Relaxed point defects in ZnSnB2O6 (R-3)

Each is one defect in a periodic cell, named by the atoms that it adds and removes. Nearby atoms may have rearranged, and its site needn't be the most stable one. Unless it was free, the lattice is the bulk crystal's, which may come from another functional.

Sn in place of one O atom (B16O47Sn9Zn8, charge -4), loosely relaxed in r2SCAN:
80
Lattice="-4.7269 -8.1872 0 -9.4538 0 0 -4.7269 -2.7291 -9.9584" pbc="T T T"
Zn -14.239 -10.91 -9.94
Zn -14.19 -2.815 -9.858
O -10.68 -5.52 -9.235
O -8.633 -6.682 -8.964
B -9.366 -5.522 -8.986
O -11.13 -8.506 -8.932
B -11.853 -9.641 -8.781
O -8.468 -9.618 -8.762
O -13.508 -6.746 -8.766
O -6.474 -2.671 -8.77
B -16.548 -9.618 -8.742
O -13.213 -9.603 -8.674
O -15.949 -8.378 -8.672
B -14.151 -5.513 -8.68
O -6.073 -5.497 -8.704
O -13.465 -4.348 -8.665
O -8.773 -4.295 -8.678
O -11.109 -2.571 -8.702
Sn -9.423 -8.238 -7.697
Sn -14.282 -8.231 -7.567
Sn -7.101 -4.157 -7.497
Sn -11.7 -4.25 -7.4
O -10.158 -9.843 -6.557
O -13.157 -5.727 -6.35
O -7.706 -5.699 -6.396
O -14.876 -9.688 -6.309
O -15.229 -6.987 -6.276
B -7.12 -6.931 -6.281
B -4.739 -2.796 -6.34
O -8.037 -2.73 -6.282
O -12.781 -8.13 -6.242
O -7.826 -8.103 -6.153
O -5.523 -3.93 -6.22
O -12.835 -2.811 -6.235
B -12.425 -6.814 -6.134
Sn -10.37 -6.515 -6.029
B -9.411 -2.637 -6.05
O -10.102 -3.619 -5.538
Zn -11.735 -9.59 -5.157
Zn -11.787 -1.466 -5.06
Zn -4.898 -5.376 -4.896
O -10.444 -8.247 -4.575
Zn -9.367 -5.14 -4.449
B -9.286 -8.246 -3.894
B -14.22 -8.111 -3.766
O -13.62 -6.914 -3.842
O -6.295 -2.854 -3.758
O -6.143 -8.191 -3.672
O -6.505 -5.262 -3.726
O -3.744 -3.986 -3.694
O -8.762 -1.112 -3.689
B -7.025 -3.997 -3.634
B -11.828 -3.946 -3.556
O -3.911 -1.239 -3.645
O -8.749 -7.059 -3.45
O -8.367 -3.892 -3.49
O -11.2 -2.714 -3.463
O -11.11 -5.059 -3.445
Sn -11.704 -6.958 -2.516
Sn -4.706 -2.679 -2.467
Sn -7.047 -6.846 -2.43
Sn -9.459 -2.569 -2.409
O -5.385 -4.316 -1.457
B -4.658 -5.482 -1.351
O -5.741 -1.259 -1.42
O -5.366 -6.674 -1.321
O -12.767 -5.493 -1.274
O -8.006 -5.432 -1.288
O -7.74 -2.582 -1.302
O -7.784 -8.322 -1.176
O -10.024 -4.153 -1.199
O -3.111 -2.503 -1.179
B -7.111 -1.365 -1.175
O -10.487 -1.339 -1.177
B -2.406 -1.332 -1.186
B -9.384 -5.389 -1.143
O -7.836 -0.264 -0.964
O -10.089 -6.499 -0.943
Zn -11.729 -4.159 -0.107
Zn -7.06 -4.159 -0.048

Sn in place of one O atom (B16O47Sn9Zn8, charge +3, atomic moments summing to 0.8 μB), loosely relaxed in r2SCAN:
80
Lattice="-4.7269 -8.1872 0 -9.4538 0 0 -4.7269 -2.7291 -9.9584" pbc="T T T"
O -11.176 -8.372 -8.858
O -8.515 -9.569 -8.782
B -16.611 -9.527 -8.819
O -15.937 -8.327 -8.795
O -8.778 -6.637 -8.765
O -13.258 -9.56 -8.719
B -11.869 -9.544 -8.748
B -9.464 -5.453 -8.68
O -6.103 -5.393 -8.736
B -14.218 -5.321 -8.659
O -8.789 -4.251 -8.664
O -13.468 -4.206 -8.726
O -11.113 -2.48 -8.742
O -6.448 -2.545 -8.67
O -10.853 -5.462 -8.587
O -13.508 -6.555 -8.37
Sn -9.469 -8.24 -7.589
Sn -14.437 -8.486 -7.5
Sn -7.108 -4.076 -7.491
Sn -11.793 -3.931 -7.534
B -12.894 -6.591 -7.124
O -12.653 -7.815 -6.561
O -12.538 -5.51 -6.384
O -7.768 -8.067 -6.272
O -15.144 -6.93 -6.309
B -7.07 -6.891 -6.284
O -7.716 -5.663 -6.28
O -5.442 -3.968 -6.25
O -12.838 -2.715 -6.268
O -10.21 -9.769 -6.171
O -10.187 -4.004 -6.213
B -9.482 -2.835 -6.164
O -8.111 -2.811 -6.184
B -4.765 -2.757 -6.223
O -14.919 -9.841 -6.144
Sn -10.902 -6.801 -5.591
Zn -4.799 -5.418 -4.884
Zn -7.074 -1.631 -4.884
Zn -2.391 -1.378 -4.914
Zn -9.019 -5.281 -4.832
B -14.102 -8.199 -3.754
O -10.779 -8.118 -3.825
O -13.352 -7.024 -3.826
B -9.362 -8.195 -3.675
O -6.02 -8.165 -3.708
O -8.668 -7.019 -3.677
O -11.138 -5.332 -3.677
O -6.405 -5.319 -3.685
B -11.788 -4.097 -3.685
O -3.706 -4.071 -3.716
O -11.058 -2.937 -3.669
O -8.707 -1.223 -3.722
O -4.007 -1.205 -3.65
B -6.995 -4.088 -3.591
O -8.369 -4.006 -3.592
O -6.278 -2.933 -3.623
Sn -7.017 -6.863 -2.443
Sn -11.823 -6.827 -2.395
Sn -9.43 -2.7 -2.421
Sn -4.629 -2.734 -2.431
O -12.466 -8.377 -1.279
O -5.343 -6.655 -1.314
O -10.118 -6.649 -1.288
O -12.759 -5.45 -1.257
B -9.406 -5.464 -1.262
O -8.031 -5.495 -1.276
B -4.677 -5.457 -1.276
O -5.357 -4.267 -1.295
O -10.402 -1.352 -1.251
B -7.049 -1.383 -1.251
O -5.675 -1.385 -1.275
O -7.723 -8.346 -1.245
O -10.057 -4.248 -1.201
O -7.758 -2.563 -1.204
O -3.005 -2.538 -1.244
B -2.321 -1.351 -1.242
Zn -6.984 -4.117 -0.115
Zn -4.68 -0.03 -0.064
Zn -4.769 -8.174 -0.037
Zn -2.36 -4.037 -0.033

Sn in place of one O atom (B16O47Sn9Zn8, charge +1, atomic moments summing to 0.8 μB), loosely relaxed in r2SCAN:
80
Lattice="-4.7269 -8.1872 0 -9.4538 0 0 -4.7269 -2.7291 -9.9584" pbc="T T T"
O -17.878 -9.67 -9.079
O -11.277 -8.383 -9.101
O -8.757 -6.508 -9.131
B -16.529 -9.62 -8.82
B -11.925 -9.555 -8.801
B -9.453 -5.367 -8.799
O -13.288 -9.56 -8.693
O -15.984 -8.369 -8.651
O -13.574 -6.68 -8.705
B -14.211 -5.465 -8.679
O -6.127 -5.402 -8.702
O -13.485 -4.295 -8.688
O -8.77 -4.191 -8.674
O -11.113 -2.599 -8.695
O -10.812 -5.483 -8.577
O -6.406 -2.478 -8.598
Sn -9.457 -8.193 -8.261
Sn -14.302 -8.205 -7.511
Sn -11.869 -4.072 -7.46
Sn -7.093 -4.057 -7.473
O -14.915 -9.719 -6.265
O -12.664 -8.074 -6.304
O -15.144 -6.784 -6.269
O -12.569 -5.627 -6.266
O -7.771 -5.602 -6.311
B -9.517 -2.722 -6.27
O -12.859 -2.631 -6.321
B -12.077 -6.876 -6.206
O -10.235 -3.903 -6.233
O -5.473 -3.823 -6.22
O -8.145 -2.777 -6.238
B -7.059 -6.778 -6.128
B -4.773 -2.628 -6.132
O -7.728 -7.926 -5.85
O -10.182 -9.65 -5.843
Sn -9.898 -7.482 -5.825
Zn -4.771 -5.407 -4.973
Zn -9.417 -5.186 -4.873
Zn -7.204 -1.551 -4.904
Zn -11.777 -1.362 -4.921
O -13.409 -7.003 -3.775
O -3.73 -4.043 -3.777
B -14.141 -8.167 -3.713
O -11.13 -5.27 -3.687
O -6.439 -5.333 -3.749
B -11.813 -4.079 -3.727
B -7.056 -4.113 -3.667
O -8.435 -4.032 -3.669
O -11.087 -2.904 -3.73
O -8.765 -1.205 -3.715
O -10.762 -8.208 -3.603
O -6.048 -8.164 -3.636
O -6.367 -2.939 -3.627
O -3.967 -1.212 -3.521
B -9.381 -8.231 -3.409
O -8.75 -7.029 -3.393
Sn -11.804 -6.801 -2.488
Sn -4.697 -2.773 -2.459
Sn -9.456 -2.707 -2.485
Sn -7.025 -6.822 -2.421
B -4.699 -5.463 -1.38
O -12.785 -5.406 -1.375
O -5.445 -4.314 -1.375
O -12.452 -8.37 -1.338
O -5.328 -6.681 -1.34
B -9.459 -5.462 -1.268
O -8.097 -5.464 -1.306
O -10.115 -4.241 -1.288
O -7.801 -2.533 -1.261
O -3.026 -2.529 -1.313
O -10.424 -1.393 -1.258
B -7.056 -1.371 -1.279
O -10.211 -6.612 -1.177
O -5.685 -1.436 -1.214
B -2.352 -1.348 -1.242
O -7.697 -8.32 -1.139
Zn -11.726 -4.021 -0.096
Zn -7.212 -4.026 -0.072
Zn -9.446 -0.13 -0.091
Zn -9.457 -8.188 -0.027

Sn in place of one O atom (B16O47Sn9Zn8, charge -1, atomic moments summing to 0.8 μB), loosely relaxed in r2SCAN:
80
Lattice="-4.7269 -8.1872 0 -9.4538 0 0 -4.7269 -2.7291 -9.9584" pbc="T T T"
Zn -14.183 -2.789 -9.931
Zn -9.466 -2.77 -9.94
O -10.672 -5.518 -9.239
O -8.616 -6.702 -9.013
B -9.346 -5.537 -9.033
O -11.146 -8.48 -8.89
B -16.508 -9.64 -8.763
B -11.857 -9.626 -8.77
O -8.432 -9.644 -8.797
O -13.232 -9.595 -8.705
O -15.854 -8.438 -8.741
O -13.481 -6.708 -8.668
B -14.151 -5.496 -8.667
O -6.067 -5.471 -8.689
O -13.451 -4.318 -8.706
O -8.745 -4.313 -8.707
O -11.11 -2.636 -8.736
O -6.444 -2.636 -8.726
Sn -9.395 -8.271 -7.71
Sn -14.245 -8.248 -7.513
Sn -11.759 -4.191 -7.48
Sn -7.111 -4.137 -7.485
Sn -10.375 -6.28 -6.421
O -14.867 -9.725 -6.266
O -10.115 -9.715 -6.302
O -15.218 -6.912 -6.302
B -7.119 -6.909 -6.285
O -7.761 -5.681 -6.308
O -5.499 -3.885 -6.258
O -12.818 -2.78 -6.304
O -8.02 -2.718 -6.269
B -4.738 -2.738 -6.289
O -7.798 -8.092 -6.234
O -12.728 -8.112 -6.124
O -13.039 -5.684 -6.099
B -9.39 -2.685 -6.062
B -12.377 -6.816 -5.962
O -10.076 -3.749 -5.664
Zn -11.818 -1.415 -5.052
Zn -7.013 -1.387 -5.039
Zn -4.967 -5.357 -4.886
Zn -9.357 -5.257 -4.47
O -10.799 -8.119 -3.769
B -14.165 -8.18 -3.707
B -9.423 -8.169 -3.704
O -6.087 -8.16 -3.693
O -13.465 -7.001 -3.678
O -6.489 -5.278 -3.703
O -3.754 -4.015 -3.712
O -6.322 -2.875 -3.734
O -8.771 -1.198 -3.701
O -4.03 -1.176 -3.728
O -8.708 -6.995 -3.605
B -11.844 -4.021 -3.609
B -7.044 -4.02 -3.62
O -11.161 -5.206 -3.525
O -8.394 -3.961 -3.487
O -11.175 -2.821 -3.534
Sn -11.806 -6.837 -2.475
Sn -4.693 -2.689 -2.491
Sn -7.042 -6.844 -2.437
Sn -9.475 -2.631 -2.407
O -5.398 -4.306 -1.456
O -5.703 -1.288 -1.406
O -12.492 -8.342 -1.268
O -5.378 -6.666 -1.292
O -10.153 -6.626 -1.258
O -12.776 -5.485 -1.303
O -8.061 -5.496 -1.26
B -4.689 -5.467 -1.34
O -7.775 -2.516 -1.281
B -7.072 -1.344 -1.293
O -7.78 -8.329 -1.233
B -9.432 -5.46 -1.244
O -10.062 -4.23 -1.217
O -3.079 -2.511 -1.245
O -10.464 -1.34 -1.201
B -2.388 -1.337 -1.223
Zn -11.701 -4.118 -0.067
Zn -7.081 -4.154 -0.046

Sn in place of one O atom (B16O47Sn9Zn8, charge -3, atomic moments summing to 0.8 μB), loosely relaxed in r2SCAN:
80
Lattice="-4.7269 -8.1872 0 -9.4538 0 0 -4.7269 -2.7291 -9.9584" pbc="T T T"
Zn -9.542 -2.734 -9.919
Zn -14.17 -2.804 -9.846
O -10.69 -5.487 -9.266
O -11.113 -8.533 -9.03
B -9.388 -5.502 -8.961
O -8.643 -6.649 -8.861
B -11.852 -9.653 -8.83
O -6.468 -2.676 -8.759
B -16.552 -9.642 -8.675
O -13.216 -9.601 -8.721
O -8.473 -9.609 -8.7
O -15.903 -8.43 -8.713
O -13.503 -6.715 -8.743
B -14.173 -5.502 -8.663
O -6.099 -5.478 -8.707
O -8.795 -4.271 -8.677
O -13.493 -4.335 -8.629
O -11.109 -2.601 -8.568
Sn -9.497 -8.197 -7.671
Sn -14.249 -8.233 -7.577
Sn -7.142 -4.166 -7.49
Sn -11.741 -4.324 -7.403
O -10.136 -9.805 -6.497
O -15.308 -6.947 -6.438
B -4.738 -2.777 -6.362
O -12.688 -8.138 -6.293
B -7.18 -6.914 -6.291
O -7.793 -5.66 -6.267
O -5.545 -3.898 -6.276
O -8.036 -2.709 -6.297
O -14.846 -9.647 -6.207
O -7.903 -8.074 -6.167
O -13.192 -5.731 -6.194
O -12.836 -2.85 -6.234
B -9.41 -2.64 -6.088
Sn -10.675 -6.564 -6.001
O -10.097 -3.704 -5.737
B -12.849 -6.908 -5.572
Zn -11.831 -1.461 -5.088
Zn -6.985 -1.447 -5.137
Zn -4.904 -5.096 -4.836
Zn -9.266 -5.19 -4.639
O -10.521 -8.276 -4.398
O -13.61 -7.062 -4.343
B -14.212 -8.223 -3.901
B -9.283 -8.242 -3.896
O -6.253 -2.887 -3.75
O -6.099 -8.189 -3.677
O -6.47 -5.267 -3.704
O -8.725 -1.151 -3.682
O -3.871 -1.224 -3.657
O -8.697 -7.026 -3.579
B -11.737 -3.966 -3.562
B -7.016 -4.007 -3.62
O -3.671 -4.01 -3.628
O -8.365 -3.911 -3.556
O -10.992 -5.059 -3.453
O -11.134 -2.72 -3.531
Sn -11.725 -6.898 -2.413
Sn -7.038 -6.85 -2.449
Sn -4.672 -2.652 -2.449
Sn -9.436 -2.615 -2.402
O -5.27 -6.666 -1.457
O -5.375 -4.285 -1.441
O -5.717 -1.227 -1.444
O -8.008 -5.438 -1.316
B -4.636 -5.438 -1.34
O -7.721 -2.576 -1.325
O -7.752 -8.309 -1.197
O -12.75 -5.419 -1.175
B -9.382 -5.409 -1.193
O -10.018 -4.179 -1.178
O -3.068 -2.491 -1.178
B -7.08 -1.369 -1.155
O -10.444 -1.329 -1.193
B -2.364 -1.318 -1.193
O -10.079 -6.556 -1.064
O -7.755 -0.263 -0.846
Zn -7.075 -4.15 -0.049
Zn -11.725 -4.13 -0.028

Sn in place of one Zn atom (B16O48Sn9Zn7, charge +2), loosely relaxed in r2SCAN:
80
Lattice="-4.7269 -8.1872 0 -9.4538 0 0 -4.7269 -2.7291 -9.9584" pbc="T T T"
B -16.51 -9.565 -8.7
O -13.18 -9.538 -8.681
B -11.82 -9.523 -8.701
O -8.469 -9.547 -8.747
O -15.842 -8.38 -8.681
O -11.091 -8.367 -8.698
O -13.508 -6.654 -8.679
O -8.781 -6.67 -8.696
B -14.202 -5.483 -8.7
B -9.451 -5.461 -8.7
O -10.832 -5.439 -8.695
O -6.114 -5.428 -8.696
O -13.48 -4.268 -8.749
O -8.739 -4.278 -8.697
O -11.147 -2.588 -8.696
O -6.402 -2.57 -8.749
Sn -14.178 -8.193 -7.449
Sn -9.465 -8.151 -7.435
Sn -11.768 -4.103 -7.433
Sn -7.119 -4.128 -7.43
O -10.13 -9.72 -6.288
O -7.787 -8.032 -6.264
O -12.508 -5.618 -6.264
O -5.425 -3.92 -6.287
O -12.801 -2.748 -6.289
O -8.057 -2.735 -6.265
B -4.725 -2.733 -6.272
O -14.847 -9.719 -6.241
O -12.519 -8.006 -6.24
O -15.167 -6.847 -6.243
B -11.828 -6.819 -6.243
O -10.451 -6.822 -6.237
B -7.087 -6.843 -6.244
O -7.773 -5.648 -6.237
O -10.129 -3.916 -6.233
B -9.437 -2.725 -6.244
Zn -14.178 -5.462 -4.984
Zn -9.45 -5.462 -4.984
Zn -11.815 -1.37 -4.986
Zn -7.088 -1.371 -4.984
B -14.178 -8.19 -3.693
O -10.845 -8.189 -3.701
B -9.465 -8.199 -3.721
O -6.102 -8.177 -3.677
O -13.478 -7.003 -3.679
O -8.773 -7.009 -3.732
O -11.128 -5.274 -3.729
O -6.391 -5.305 -3.702
B -11.814 -4.08 -3.721
O -8.45 -4.103 -3.73
B -7.073 -4.105 -3.722
O -3.734 -4.076 -3.722
O -11.116 -2.89 -3.702
O -6.381 -2.917 -3.724
O -8.774 -1.204 -3.676
O -4.054 -1.204 -3.723
Sn -11.784 -6.792 -2.53
Sn -7.133 -6.812 -2.531
Sn -9.433 -2.779 -2.533
Sn -4.729 -2.732 -2.519
O -7.754 -8.335 -1.268
O -10.162 -6.644 -1.268
O -12.789 -5.494 -1.269
B -9.45 -5.461 -1.265
O -8.07 -5.485 -1.269
B -4.7 -5.441 -1.264
O -10.12 -4.252 -1.268
O -5.392 -4.268 -1.285
O -7.811 -2.554 -1.265
O -3.059 -2.543 -1.283
B -7.081 -1.4 -1.263
O -5.72 -1.387 -1.284
B -2.391 -1.358 -1.264
O -12.501 -8.354 -1.215
O -5.422 -6.656 -1.215
O -10.432 -1.377 -1.218
Sn -14.176 -8.184 0
Zn -11.815 -4.1 -0.005
Zn -7.087 -4.099 -0.006
Zn -4.725 -0.004 -0.004

Sn in place of one Zn atom (B16O48Sn9Zn7, charge +1, atomic moments summing to 0.9 μB), loosely relaxed in r2SCAN:
80
Lattice="-4.7269 -8.1872 0 -9.4538 0 0 -4.7269 -2.7291 -9.9584" pbc="T T T"
B -16.498 -9.537 -8.655
O -13.215 -9.524 -8.678
B -11.851 -9.527 -8.655
O -15.814 -8.358 -8.679
O -11.099 -8.381 -8.692
O -13.505 -6.692 -8.68
O -8.778 -6.666 -8.687
B -14.184 -5.508 -8.655
B -9.45 -5.462 -8.698
O -10.828 -5.442 -8.688
O -6.099 -5.43 -8.69
O -8.745 -4.278 -8.69
O -11.154 -2.576 -8.691
O -8.434 -9.489 -8.631
O -13.447 -4.329 -8.63
O -6.47 -2.569 -8.63
Sn -14.179 -8.192 -7.44
Sn -9.458 -8.154 -7.424
Sn -11.776 -4.106 -7.424
Sn -7.116 -4.124 -7.423
O -10.119 -9.714 -6.251
O -12.801 -2.757 -6.252
O -14.858 -9.72 -6.243
O -12.512 -8.014 -6.242
O -7.787 -8.016 -6.231
O -15.164 -6.837 -6.244
B -11.824 -6.824 -6.231
O -10.447 -6.825 -6.233
B -7.084 -6.836 -6.231
O -12.496 -5.625 -6.233
O -7.773 -5.642 -6.231
O -10.134 -3.917 -6.23
O -5.435 -3.914 -6.248
B -9.444 -2.724 -6.231
O -8.071 -2.742 -6.233
B -4.725 -2.733 -6.244
Zn -14.179 -5.462 -4.984
Zn -9.451 -5.462 -4.984
Zn -11.815 -1.37 -4.985
Zn -7.087 -1.37 -4.984
B -14.177 -8.19 -3.72
O -10.831 -8.18 -3.732
B -9.458 -8.198 -3.733
O -6.101 -8.167 -3.713
O -13.467 -7.009 -3.716
O -8.768 -7.006 -3.735
O -11.129 -5.281 -3.734
O -6.405 -5.297 -3.732
B -11.817 -4.087 -3.733
O -8.455 -4.098 -3.732
B -7.078 -4.099 -3.733
O -3.737 -4.086 -3.72
O -11.116 -2.906 -3.733
O -6.39 -2.909 -3.722
O -8.782 -1.21 -3.713
O -4.043 -1.201 -3.721
Sn -11.781 -6.797 -2.54
Sn -7.128 -6.81 -2.54
Sn -9.439 -2.776 -2.541
Sn -4.727 -2.733 -2.53
O -12.431 -8.354 -1.334
O -7.746 -8.348 -1.274
O -10.158 -6.645 -1.275
O -5.454 -6.595 -1.335
O -12.803 -5.494 -1.276
B -9.451 -5.461 -1.267
O -8.073 -5.481 -1.277
B -4.718 -5.415 -1.311
O -10.124 -4.257 -1.278
O -5.396 -4.231 -1.284
O -3.088 -2.565 -1.285
O -7.802 -2.541 -1.272
O -10.466 -1.434 -1.334
B -7.049 -1.395 -1.31
O -5.686 -1.399 -1.287
B -2.403 -1.386 -1.31
Zn -11.814 -4.1 -0.005
Zn -7.088 -4.099 -0.006
Sn -9.45 -0.002 -0.002
Zn -4.725 -0.004 -0.005

Sn in place of one B atom (B15O48Sn9Zn8, charge +1), loosely relaxed in r2SCAN:
80
Lattice="-4.7269 -8.1872 0 -9.4538 0 0 -4.7269 -2.7291 -9.9584" pbc="T T T"
Zn -14.168 -10.902 -9.926
Zn -16.528 -6.833 -9.928
Zn -11.833 -6.825 -9.927
Zn -4.722 -2.726 -9.915
O -13.184 -9.556 -8.72
B -11.805 -9.577 -8.707
B -16.568 -9.548 -8.708
O -8.487 -9.528 -8.688
O -15.86 -8.364 -8.723
O -11.128 -8.38 -8.736
O -8.795 -6.67 -8.706
O -13.491 -6.641 -8.72
B -9.452 -5.459 -8.69
B -14.162 -5.435 -8.707
O -10.828 -5.421 -8.705
O -6.083 -5.448 -8.734
O -13.458 -4.256 -8.69
O -8.731 -4.286 -8.707
O -6.408 -2.589 -8.689
O -11.142 -2.546 -8.735
Sn -14.18 -8.189 -7.567
Sn -9.508 -8.18 -7.484
Sn -7.069 -4.143 -7.482
Sn -11.779 -4.049 -7.483
O -14.698 -9.713 -6.3
O -12.6 -7.874 -6.3
O -15.242 -6.976 -6.302
B -7.164 -6.887 -6.286
O -10.47 -6.765 -6.291
B -11.835 -6.727 -6.287
O -7.816 -5.685 -6.289
O -10.074 -3.926 -6.288
B -9.359 -2.762 -6.285
O -10.39 -9.472 -6.211
O -7.871 -8.061 -6.238
O -12.498 -5.527 -6.24
O -5.507 -4.268 -6.21
O -7.989 -2.786 -6.239
O -12.463 -2.641 -6.212
Sn -4.728 -2.732 -5.321
Zn -16.259 -9.464 -5.076
Zn -12.037 -9.349 -5.076
Zn -14.249 -5.755 -5.073
Zn -9.459 -5.461 -5.02
O -3.76 -3.938 -3.776
O -6.255 -2.961 -3.777
O -4.164 -1.288 -3.775
B -14.18 -8.188 -3.666
O -10.88 -8.151 -3.701
B -9.517 -8.195 -3.736
O -6.101 -8.169 -3.7
O -8.764 -7.057 -3.712
O -13.475 -7.008 -3.7
O -11.184 -5.258 -3.709
O -6.408 -5.346 -3.701
O -8.414 -4.061 -3.71
B -7.051 -4.142 -3.735
B -11.793 -4.036 -3.735
O -11.074 -2.877 -3.701
O -8.782 -1.2 -3.7
Sn -11.816 -6.793 -2.471
Sn -7.115 -6.835 -2.475
Sn -9.428 -2.745 -2.475
Sn -4.727 -2.731 -2.276
O -7.777 -8.391 -1.309
O -12.509 -8.331 -1.275
O -5.437 -6.669 -1.274
O -10.155 -6.64 -1.276
B -9.452 -5.459 -1.276
O -8.078 -5.477 -1.278
B -4.748 -5.488 -1.264
O -12.83 -5.444 -1.308
O -10.123 -4.258 -1.277
O -7.752 -2.541 -1.306
O -10.411 -1.375 -1.275
B -2.324 -1.371 -1.264
B -7.102 -1.331 -1.264
O -5.444 -4.288 -1.236
O -3.017 -2.571 -1.235
O -5.716 -1.328 -1.235

Sn in place of one B atom (B15O48Sn9Zn8, charge -1), loosely relaxed in r2SCAN:
80
Lattice="-4.7269 -8.1872 0 -9.4538 0 0 -4.7269 -2.7291 -9.9584" pbc="T T T"
Zn -4.721 -2.727 -9.94
O -11.129 -8.371 -8.819
O -6.092 -5.451 -8.82
O -11.139 -2.548 -8.81
B -11.808 -9.565 -8.735
B -16.558 -9.547 -8.733
O -13.189 -9.549 -8.687
O -8.478 -9.52 -8.739
O -15.855 -8.36 -8.692
O -8.78 -6.654 -8.724
O -13.493 -6.647 -8.687
B -9.455 -5.455 -8.724
B -14.171 -5.444 -8.735
O -10.827 -5.441 -8.72
O -13.459 -4.268 -8.74
O -8.753 -4.275 -8.726
O -6.422 -2.585 -8.747
Sn -14.186 -8.184 -7.525
Sn -9.495 -8.161 -7.529
Sn -11.773 -4.066 -7.528
Sn -7.091 -4.149 -7.533
O -10.451 -9.474 -6.424
O -5.48 -4.314 -6.415
O -12.439 -2.602 -6.39
O -14.699 -9.717 -6.261
O -12.599 -7.872 -6.258
O -15.246 -6.975 -6.261
B -7.168 -6.89 -6.272
O -10.47 -6.761 -6.313
B -11.835 -6.724 -6.271
O -7.82 -5.688 -6.314
O -10.069 -3.93 -6.314
B -9.357 -2.765 -6.272
O -7.886 -8.058 -6.225
O -12.489 -5.519 -6.225
O -7.986 -2.803 -6.225
Sn -4.742 -2.726 -5.45
Zn -11.922 -9.382 -5.051
Zn -14.27 -5.636 -5.05
Zn -16.346 -9.544 -5.042
Zn -9.451 -5.458 -5.038
B -14.177 -8.186 -3.71
O -6.096 -8.17 -3.727
O -10.822 -8.149 -3.697
O -13.476 -7.005 -3.728
O -8.754 -6.937 -3.703
O -11.081 -5.324 -3.708
O -6.437 -5.305 -3.7
O -8.522 -4.116 -3.704
O -11.089 -2.925 -3.698
O -8.776 -1.197 -3.726
B -9.443 -8.124 -3.626
B -11.761 -4.129 -3.627
B -7.148 -4.122 -3.62
O -3.655 -4.199 -3.454
O -3.975 -1.068 -3.455
O -6.544 -2.918 -3.436
Sn -11.821 -6.809 -2.485
Sn -7.091 -6.833 -2.487
Sn -9.434 -2.731 -2.484
Sn -4.728 -2.735 -2.442
O -12.506 -8.352 -1.317
O -5.416 -6.66 -1.317
O -10.147 -6.644 -1.28
B -9.452 -5.459 -1.285
O -8.078 -5.471 -1.282
O -10.13 -4.264 -1.282
O -10.43 -1.364 -1.319
O -7.729 -8.319 -1.201
O -12.791 -5.524 -1.201
B -4.715 -5.478 -1.249
O -5.375 -4.275 -1.221
O -7.84 -2.532 -1.189
O -3.062 -2.521 -1.225
B -7.107 -1.365 -1.246
O -5.735 -1.394 -1.227
B -2.35 -1.349 -1.249
Zn -9.454 -8.186 -0.019
Zn -11.818 -4.098 -0.022
Zn -7.096 -4.093 -0.02
